Relaxed surfaces of MgSiAl6As8 (P-42m)

Miller indices refer to the conventional cell with roughly a = 5.7 Å, c = 33.7 Å. A slab's termination, or an adsorbate's site, needn't be the most stable one. Unless it was free, the lattice is the bulk crystal's, which may come from another functional.

A (106) slab (54 Al, 72 As, 9 Mg and 9 Si atoms), relaxed in r2SCAN with the first 48 atoms held:
144
Lattice="5.723 0 0 0 48.116 0 0 0 24.5112" pbc="T T F"
Al 2.862 1.434 11.231
As 1.321 11.566 11.184
Al 2.862 13.48 11.248
As 1.529 15.545 11.169
Si 2.862 17.484 11.243
Al 2.862 21.489 11.238
Mg 2.862 25.452 11.191
As 1.364 27.54 11.18
Al 2.862 29.496 11.225
As 1.46 31.524 11.207
As 1.42 35.527 11.226
Al 2.862 37.527 11.237
As 1.433 39.536 11.239
Al 2.862 41.542 11.243
As 1.433 43.549 11.247
Al 2.862 45.558 11.249
As 1.46 3.444 11.278
Al 2.862 5.473 11.261
As 1.364 7.429 11.306
Mg 2.862 9.516 11.295
As 1.529 19.423 11.317
As 1.321 23.403 11.302
Al 2.862 33.534 11.254
As 1.42 47.558 11.26
As 4.263 1.444 13.242
As 4.359 5.481 13.217
Si 0 7.415 13.24
Mg 0 15.442 13.247
As 4.194 17.522 13.183
Al 0 19.447 13.242
As 4.402 21.517 13.152
Al 0 27.454 13.229
Al 0 31.445 13.211
As 4.303 33.469 13.246
Al 0 35.484 13.241
As 4.29 37.491 13.245
Al 0 39.5 13.247
As 4.29 41.509 13.249
As 4.303 45.532 13.249
Al 0 3.431 13.265
As 4.402 9.367 13.342
Al 0 11.437 13.252
As 4.194 13.362 13.312
Si 0 23.469 13.255
As 4.359 25.403 13.278
As 4.263 29.44 13.253
Al 0 43.516 13.253
Al 0 47.555 13.284
As 1.088 15.782 6.931
As 1.54 19.691 6.874
As 1.181 31.695 6.943
As 1.286 35.606 7.041
As 1.291 39.585 7.045
As 1.276 3.47 7.08
As 1.347 7.491 7.119
As 1.155 11.471 7.133
As 1.361 23.482 7.128
As 1.135 27.453 7.106
As 1.291 43.579 7.051
As 1.3 47.584 7.063
Mg 2.459 13.665 7.54
Mg 2.528 29.61 7.456
Al 2.459 1.475 7.735
Al 2.468 5.466 7.731
Al 2.449 17.552 7.694
Si 2.482 21.554 7.733
Al 2.422 33.57 7.679
Al 2.454 37.579 7.724
Al 2.46 41.572 7.72
Al 2.461 45.574 7.723
Al 2.461 9.544 7.754
Al 2.476 25.584 7.751
Al 0.081 15.516 9.13
Mg 0.074 19.538 9.105
As 4.426 25.628 9.147
Al 0.092 31.539 9.101
Al 0.02 35.516 9.145
Al 0.041 3.496 9.212
Al 0.038 7.518 9.193
As 4.392 9.57 9.203
Si 0.023 11.539 9.167
As 4.24 21.614 9.213
Al 5.719 23.571 9.207
Si 0.047 27.603 9.172
As 4.377 29.507 9.241
As 4.295 33.513 9.249
Al 0.041 39.548 9.165
Al 0.042 43.562 9.173
Al 0.041 47.574 9.176
As 4.341 1.473 9.26
As 4.32 5.504 9.262
As 4.389 13.484 9.279
As 4.254 17.467 9.333
As 4.33 37.547 9.252
As 4.331 41.56 9.256
As 4.329 45.571 9.26
As 1.378 7.456 15.174
As 1.532 11.422 15.234
As 1.424 23.443 15.16
As 1.49 27.441 15.214
As 1.461 31.455 15.227
As 1.472 35.47 15.24
As 1.469 39.486 15.245
Al 2.874 1.377 15.295
As 1.406 3.341 15.29
Si 2.905 13.344 15.327
As 1.553 15.315 15.331
Al 2.861 17.366 15.264
As 1.373 19.327 15.281
Mg 2.959 21.367 15.337
Al 2.908 25.425 15.304
Al 2.905 29.462 15.33
Al 2.91 33.461 15.308
Al 2.908 37.476 15.318
Al 2.908 41.485 15.322
As 1.469 43.492 15.251
Al 2.924 45.474 15.318
As 1.49 47.476 15.266
Mg 2.947 5.418 15.434
Al 2.951 9.382 15.37
Al 5.339 15.361 16.744
Al 5.317 27.393 16.747
Si 5.369 3.345 16.78
Al 5.323 7.361 16.828
Si 5.34 19.411 16.756
Al 5.351 23.417 16.778
Al 5.329 31.443 16.775
Al 5.327 35.454 16.777
Al 5.328 39.471 16.785
Al 5.332 43.484 16.796
Al 5.343 47.477 16.777
Mg 5.327 11.236 16.974
As 4.197 1.433 17.423
As 4.022 13.461 17.381
As 4.211 17.483 17.367
As 4.178 29.411 17.443
As 4.15 33.445 17.444
As 4.157 37.466 17.446
As 4.117 25.376 17.466
As 4.155 41.486 17.453
As 4.152 45.502 17.461
As 3.943 9.129 17.585
As 4.385 21.304 17.602
As 4.432 5.205 17.656

A (001) slab (36 Al, 48 As, 6 Mg and 6 Si atoms), relaxed in r2SCAN:
96
Lattice="5.723 0 0 0 11.446 0 0 0 48.0253" pbc="T T F"
Mg 5.015 11.339 7.73
Si 3.455 9.226 7.962
As 1.997 3.637 8.43
As 4.216 7.147 8.423
As 1.403 10.037 8.591
As 3.846 1.943 8.786
Al 2.863 5.546 9.837
Al 5.697 8.497 9.92
Al 0.128 2.898 9.975
Al 2.796 0.108 10.092
As 4.481 4.428 11.329
As 1.382 6.982 11.257
As 4.394 10.108 11.323
As 1.253 1.331 11.486
Mg 2.916 2.891 12.677
Mg 2.842 8.554 12.665
Si 0.032 5.75 12.77
Si 5.673 11.404 12.844
As 1.385 4.366 14.141
As 4.37 7.1 14.142
As 4.329 1.354 14.184
As 1.359 10.043 14.163
Al 0.01 2.862 15.545
Al 2.875 5.724 15.549
Al 5.719 8.569 15.577
Al 2.839 11.431 15.573
As 1.448 1.455 16.971
As 4.271 4.26 16.959
As 1.466 7.17 16.972
As 4.258 9.979 16.975
Al 0.004 5.713 18.344
Al 5.715 11.442 18.349
Al 2.865 2.856 18.402
Al 2.86 8.576 18.416
As 4.299 1.416 19.788
As 1.424 4.293 19.785
As 4.306 7.133 19.786
As 1.417 10.021 19.787
Al 0.001 2.854 21.195
Al 2.863 5.714 21.195
Al 5.722 8.577 21.196
Al 2.858 11.44 21.196
As 1.431 1.426 22.606
As 4.292 4.283 22.604
As 1.434 7.148 22.603
As 4.289 10.007 22.603
Al 2.862 2.854 24.013
Al 0.002 5.716 24.012
Al 2.861 8.577 24.012
Al 5.721 11.439 24.013
As 4.289 1.425 25.423
As 1.434 4.284 25.422
As 4.292 7.149 25.42
As 1.431 10.006 25.421
Al 0.001 2.854 26.83
Al 2.865 5.717 26.829
Al 5.722 8.577 26.831
Al 2.86 11.437 26.831
As 1.417 1.41 28.239
As 4.306 4.298 28.239
As 1.424 7.139 28.237
As 4.299 10.016 28.24
Al 2.863 2.853 29.61
Al 2.858 8.579 29.623
Al 0.008 5.719 29.677
Al 5.719 11.436 29.681
As 4.257 1.447 31.053
As 1.465 4.256 31.051
As 4.275 7.178 31.054
As 1.452 9.983 31.066
Al 0.004 2.846 32.448
Al 2.848 0.001 32.476
Al 2.884 5.708 32.452
Al 5.713 8.585 32.48
As 1.394 7.077 33.841
As 1.353 1.377 33.883
As 4.364 4.32 33.862
As 4.338 10.089 33.885
Si 0.05 5.681 35.181
Si 5.691 0.027 35.255
Mg 2.807 8.614 35.348
Mg 2.881 2.831 35.361
As 4.47 7.054 36.539
As 1.329 4.385 36.702
As 1.242 10.151 36.697
As 4.341 1.259 36.769
Al 2.927 5.831 37.934
Al 0.026 2.774 38.106
Al 5.595 8.621 38.051
Al 2.86 11.269 38.188
As 1.877 7.666 39.239
As 4.32 4.314 39.434
As 1.507 1.424 39.602
As 3.726 9.36 39.595
Si 2.268 3.502 40.063
Mg 0.708 5.616 40.296

A (110) slab (54 Al, 72 As, 9 Mg and 9 Si atoms), relaxed in r2SCAN with the first 48 atoms held:
144
Lattice="8.0936 0 0 0 33.7053 0 0 0 24.5924" pbc="T T F"
Mg 0 0 11.207
Si 4.047 0 11.207
As 1.868 4.188 11.207
As 6.226 4.188 11.207
Mg 4.047 5.544 11.207
Si 0 5.628 11.207
As 2.065 9.81 11.207
As 6.029 9.81 11.207
Al 0 11.184 11.207
Al 4.047 11.251 11.207
As 2.026 15.444 11.207
As 6.068 15.444 11.207
Al 0 16.853 11.207
Al 4.047 16.853 11.207
As 2.008 21.079 11.207
As 6.086 21.079 11.207
Al 0 22.521 11.207
Al 4.047 22.454 11.207
As 1.929 26.706 11.207
As 6.164 26.706 11.207
Si 0 28.077 11.207
Mg 4.047 28.161 11.207
As 2.163 32.294 11.207
As 5.931 32.294 11.207
As 4.047 1.411 13.091
As 0 6.999 13.136
As 0 29.517 13.075
Al 2.023 2.802 13.23
Al 6.07 2.802 13.23
Al 2.023 8.401 13.23
Al 6.07 8.401 13.23
As 0 12.627 13.215
As 4.047 12.627 13.246
Al 2.023 14.035 13.23
Al 6.07 14.035 13.23
As 0 18.261 13.233
As 4.047 18.261 13.228
Al 2.023 19.67 13.23
Al 6.07 19.67 13.23
As 4.047 23.896 13.189
Al 2.023 25.304 13.23
Al 6.07 25.304 13.23
Al 2.023 30.904 13.23
Al 6.07 30.904 13.23
As 4.047 6.999 13.324
As 0 23.896 13.271
As 0 1.411 13.37
As 4.047 29.517 13.386
As 2.211 3.999 6.978
As 5.882 3.999 6.978
As 2.003 9.658 6.995
As 6.091 9.658 6.995
As 2.023 15.302 6.989
As 6.071 15.302 6.989
As 2.044 20.942 6.99
As 6.05 20.942 6.99
As 2.17 26.529 6.964
As 5.924 26.529 6.964
As 1.858 32.103 6.973
As 6.236 32.103 6.973
Mg 0 27.853 7.442
Mg 0 5.219 7.482
Mg 4.047 33.386 7.486
Al 0 10.838 7.647
Al 0 16.454 7.646
Al 0 22.064 7.629
Si 4.047 27.636 7.614
Si 0 33.237 7.619
Si 4.047 5.154 7.659
Al 4.047 10.783 7.665
Al 4.047 16.454 7.652
Al 4.047 22.128 7.672
As 4.047 29.535 8.931
As 0 1.419 8.95
As 4.047 7.017 9.032
Al 2.033 2.829 9.132
Al 6.06 2.829 9.132
Al 2.005 8.428 9.132
Al 6.089 8.428 9.132
Al 2.023 14.076 9.126
Al 6.071 14.076 9.126
Al 2.023 19.714 9.124
Al 6.071 19.714 9.124
As 0 23.934 9.149
Al 2.019 25.354 9.122
Al 6.074 25.354 9.122
Al 2.01 30.934 9.131
Al 6.084 30.934 9.131
As 0 12.664 9.224
As 4.047 12.667 9.189
As 0 18.302 9.204
As 4.047 18.304 9.211
As 4.047 1.434 9.342
As 0 7.014 9.282
As 4.047 23.95 9.271
As 0 29.535 9.352
As 2.126 4.235 15.236
As 5.968 4.235 15.236
As 2.002 9.843 15.232
As 6.091 9.843 15.232
As 2.022 15.483 15.23
As 6.071 15.483 15.23
As 2.027 21.119 15.231
As 6.066 21.119 15.231
As 2.099 26.761 15.237
As 5.995 26.761 15.237
As 1.923 32.341 15.238
As 6.17 32.341 15.238
Si 0 0.014 15.298
Si 4.047 5.616 15.279
Al 4.047 11.234 15.305
Al 0 11.279 15.317
Al 0 16.895 15.313
Al 4.047 16.892 15.309
Al 0 22.521 15.326
Al 4.047 22.537 15.3
Si 4.047 28.107 15.295
Mg 4.047 0.118 15.421
Mg 0 5.704 15.442
Mg 0 28.266 15.433
Al 1.967 8.037 16.848
Al 6.127 8.037 16.848
Al 2.025 13.633 16.789
Al 6.069 13.633 16.789
Al 2.029 19.269 16.789
Al 6.064 19.269 16.789
Al 2.091 24.907 16.788
Al 6.003 24.907 16.788
Al 2.15 2.425 16.854
Al 5.943 2.425 16.854
Al 1.905 30.538 16.864
Al 6.188 30.538 16.864
As 0 1.254 17.307
As 4.047 6.781 17.336
As 4.047 29.342 17.31
As 4.047 12.468 17.438
As 0 18.126 17.447
As 4.047 18.109 17.45
As 0 23.836 17.4
As 0 12.494 17.459
As 4.047 23.682 17.491
As 0 7.02 17.728
As 4.047 1.337 17.783
As 0 29.473 17.801

A (111) slab (54 Al, 72 As, 9 Mg and 9 Si atoms), relaxed in r2SCAN with the first 53 atoms held:
144
Lattice="8.0936 0 0 4.0468 33.9474 0 0 0 26.2077" pbc="T T F"
As 8.094 28.565 11.001
Al 6.07 29.96 11.012
Al 10.117 29.96 11.012
As 2.026 14.369 11.178
As 6.068 14.369 11.178
Al 4.047 15.768 11.346
Al 8.094 15.768 11.346
As 4.047 0.212 11.376
As 8.094 0.178 11.653
Al 2.023 1.576 11.68
Al 6.07 1.576 11.68
As 6.086 19.964 11.85
As 10.101 19.964 11.85
Al 4.047 21.329 12.014
Al 8.094 21.396 12.022
As 8.094 5.754 12.087
As 4.047 5.732 12.273
Al 2.023 7.135 12.347
Al 6.07 7.135 12.347
As 6.164 25.551 12.52
As 10.023 25.551 12.52
Si 8.094 26.912 12.684
Mg 4.047 26.995 12.694
As 8.094 11.332 12.835
As 4.047 11.329 12.867
Al 2.023 12.729 13.019
Al 6.07 12.729 13.019
As 5.931 31.099 13.187
As 10.256 31.099 13.187
Si 4.047 32.5 13.355
Mg 8.094 32.5 13.355
As 4.047 16.925 13.52
As 8.094 16.925 13.525
Al 6.07 18.324 13.691
Al 10.117 18.324 13.691
As 2.179 2.711 13.854
As 5.915 2.711 13.854
Si 4.047 4.141 14.026
Mg 8.094 4.058 14.016
As 4.047 22.524 14.154
As 8.094 22.514 14.235
Al 6.07 23.918 14.362
Al 10.117 23.918 14.362
As 1.982 8.292 14.524
As 6.111 8.292 14.524
Al 4.047 9.657 14.688
Al 8.094 9.724 14.696
As 8.094 28.119 14.71
As 4.047 28.082 15.019
Al 6.07 29.477 15.03
Al 10.117 29.477 15.03
As 2.021 13.887 15.196
As 6.073 13.887 15.196
As 2.024 14.684 7.028
As 6.07 14.684 7.028
As 8.094 0.534 7.092
As 4.047 0.497 7.507
As 4.047 6.333 7.729
As 6.05 20.322 7.657
As 10.138 20.322 7.657
Al 4.047 15.711 7.802
Al 8.094 15.705 7.803
Al 1.892 1.554 8.101
Al 6.202 1.554 8.101
As 8.094 6.043 8.094
As 5.925 25.867 8.282
As 10.262 25.867 8.282
Al 8.094 21.35 8.419
Al 4.047 21.41 8.469
Al 2.084 7.231 8.74
Al 6.01 7.231 8.74
As 4.047 11.702 8.652
As 8.094 11.767 8.793
Al 2.063 13.09 8.943
Al 6.031 13.09 8.943
Mg 8.094 27.135 8.893
As 6.378 31.33 8.997
As 9.809 31.33 8.997
Si 4.047 26.88 9.064
Mg 4.047 32.85 9.175
Si 8.094 32.948 9.353
As 4.047 17.432 9.541
As 8.094 17.429 9.534
Al 6.071 18.825 9.616
Al 10.116 18.825 9.616
Mg 4.047 4.712 9.793
As 1.918 3.24 9.867
As 6.176 3.24 9.867
Si 8.094 4.615 9.969
As 8.094 23.037 10.15
As 4.047 23.042 10.273
Al 6.076 24.45 10.288
Al 10.111 24.45 10.288
As 2.053 8.819 10.574
As 6.04 8.819 10.574
Al 8.094 10.201 10.588
Al 4.047 10.286 10.556
As 4.047 28.608 10.598
Al 4.047 15.344 15.433
Al 8.094 15.348 15.436
As 4.047 33.747 15.359
Al 2.058 1.112 15.736
Al 6.036 1.112 15.736
As 8.094 33.592 15.751
As 6.067 19.527 15.858
As 10.12 19.527 15.858
As 4.047 5.256 16.123
Al 4.047 20.934 16.088
Al 8.094 20.916 16.115
As 8.094 5.224 16.364
Al 2.036 6.626 16.385
Al 6.057 6.626 16.385
As 5.995 25.117 16.529
As 10.192 25.117 16.529
Al 2.019 12.018 16.601
Al 6.075 12.018 16.601
Si 4.047 26.439 16.735
Mg 8.094 26.584 16.883
As 4.047 10.793 17.008
As 8.094 10.795 17.055
Al 6.064 17.517 17.182
Al 10.123 17.517 17.182
As 6.195 30.632 17.249
As 9.992 30.632 17.249
Mg 4.047 31.988 17.167
Si 8.094 3.201 17.525
Si 8.094 32.036 17.552
Mg 4.047 3.224 17.667
As 4.047 16.267 17.708
As 8.094 16.283 17.706
Al 6.003 23.099 17.856
Al 10.184 23.099 17.856
As 1.835 1.978 18.048
As 6.258 1.978 18.048
Al 8.094 8.647 18.226
Al 4.047 8.712 18.267
As 8.094 21.962 18.339
As 4.047 21.799 18.408
Al 6.173 28.617 18.592
Al 10.014 28.617 18.592
As 2.044 7.507 18.731
As 6.05 7.507 18.731
As 4.047 27.376 18.907
As 8.094 27.471 19.396

A (111) slab (54 Al, 72 As, 9 Mg and 9 Si atoms), relaxed in r2SCAN with the first 53 atoms held:
144
Lattice="8.0936 0 0 4.0468 33.9474 0 0 0 26.2077" pbc="T T F"
As 8.094 28.565 11.001
Al 6.07 29.96 11.012
Al 10.117 29.96 11.012
As 2.026 14.369 11.178
As 6.068 14.369 11.178
Al 4.047 15.768 11.346
Al 8.094 15.768 11.346
As 4.047 0.212 11.376
As 8.094 0.178 11.653
Al 2.023 1.576 11.68
Al 6.07 1.576 11.68
As 6.086 19.964 11.85
As 10.101 19.964 11.85
Al 4.047 21.329 12.014
Al 8.094 21.396 12.022
As 8.094 5.754 12.087
As 4.047 5.732 12.273
Al 2.023 7.135 12.347
Al 6.07 7.135 12.347
As 6.164 25.551 12.52
As 10.023 25.551 12.52
Si 8.094 26.912 12.684
Mg 4.047 26.995 12.694
As 8.094 11.332 12.835
As 4.047 11.329 12.867
Al 2.023 12.729 13.019
Al 6.07 12.729 13.019
As 5.931 31.099 13.187
As 10.256 31.099 13.187
Si 4.047 32.5 13.355
Mg 8.094 32.5 13.355
As 4.047 16.925 13.52
As 8.094 16.925 13.525
Al 6.07 18.324 13.691
Al 10.117 18.324 13.691
As 2.179 2.711 13.854
As 5.915 2.711 13.854
Si 4.047 4.141 14.026
Mg 8.094 4.058 14.016
As 4.047 22.524 14.154
As 8.094 22.514 14.235
Al 6.07 23.918 14.362
Al 10.117 23.918 14.362
As 1.982 8.292 14.524
As 6.111 8.292 14.524
Al 4.047 9.657 14.688
Al 8.094 9.724 14.696
As 8.094 28.119 14.71
As 4.047 28.082 15.019
Al 6.07 29.477 15.03
Al 10.117 29.477 15.03
As 2.021 13.887 15.196
As 6.073 13.887 15.196
As 2.021 14.689 7.018
As 6.073 14.689 7.018
As 8.094 0.563 7.065
As 4.047 0.468 7.546
As 4.047 6.324 7.739
As 6.049 20.325 7.653
As 10.138 20.325 7.653
Al 4.047 15.709 7.805
Al 8.094 15.722 7.79
Al 1.894 1.538 8.101
Al 6.2 1.538 8.101
As 8.094 6.045 8.084
As 5.924 25.871 8.279
As 10.264 25.871 8.279
Al 8.094 21.355 8.419
Al 4.047 21.416 8.469
Al 2.081 7.226 8.739
Al 6.013 7.226 8.739
As 8.094 11.694 8.685
As 4.047 11.789 8.771
Al 1.987 13.1 8.937
Al 6.106 13.1 8.937
Mg 8.094 27.146 8.888
Si 4.047 26.887 9.073
As 6.284 31.396 9.058
As 9.903 31.396 9.058
Mg 4.047 32.852 9.14
Si 8.094 32.87 9.372
As 4.047 17.431 9.542
As 8.094 17.431 9.534
Al 6.071 18.829 9.613
Al 10.116 18.829 9.613
Mg 4.047 4.702 9.797
As 1.918 3.236 9.864
As 6.176 3.236 9.864
Si 8.094 4.611 9.962
As 8.094 23.039 10.153
As 4.047 23.044 10.275
Al 6.076 24.456 10.283
Al 10.111 24.456 10.283
As 2.041 8.817 10.572
As 6.053 8.817 10.572
Al 4.047 10.249 10.583
Al 8.094 10.232 10.566
As 4.047 28.602 10.615
Al 4.047 15.344 15.435
Al 8.094 15.349 15.437
As 4.047 33.748 15.363
Al 2.05 1.124 15.74
Al 6.044 1.124 15.74
As 8.094 33.607 15.75
As 6.066 19.526 15.859
As 10.121 19.526 15.859
As 4.047 5.257 16.126
Al 4.047 20.935 16.088
Al 8.094 20.916 16.116
As 8.094 5.226 16.363
Al 2.038 6.627 16.388
Al 6.056 6.627 16.388
As 5.996 25.114 16.533
As 10.191 25.114 16.533
Al 2.02 12.018 16.603
Al 6.074 12.018 16.603
Si 4.047 26.437 16.738
Mg 8.094 26.582 16.871
As 4.047 10.793 17.012
As 8.094 10.797 17.057
Al 6.065 17.517 17.185
Al 10.122 17.517 17.185
Mg 4.047 32.008 17.182
As 6.186 30.629 17.26
As 10.001 30.629 17.26
Si 8.094 3.209 17.534
Si 8.094 32.013 17.501
Mg 4.047 3.227 17.672
As 4.047 16.266 17.713
As 8.094 16.28 17.711
Al 6.005 23.095 17.86
Al 10.182 23.095 17.86
As 1.834 1.981 18.056
As 6.259 1.981 18.056
Al 8.094 8.649 18.23
Al 4.047 8.713 18.272
As 8.094 21.953 18.346
As 4.047 21.797 18.411
Al 6.176 28.608 18.6
Al 10.011 28.608 18.6
As 2.044 7.506 18.737
As 6.05 7.506 18.737
As 4.047 27.376 18.918
As 8.094 27.449 19.388
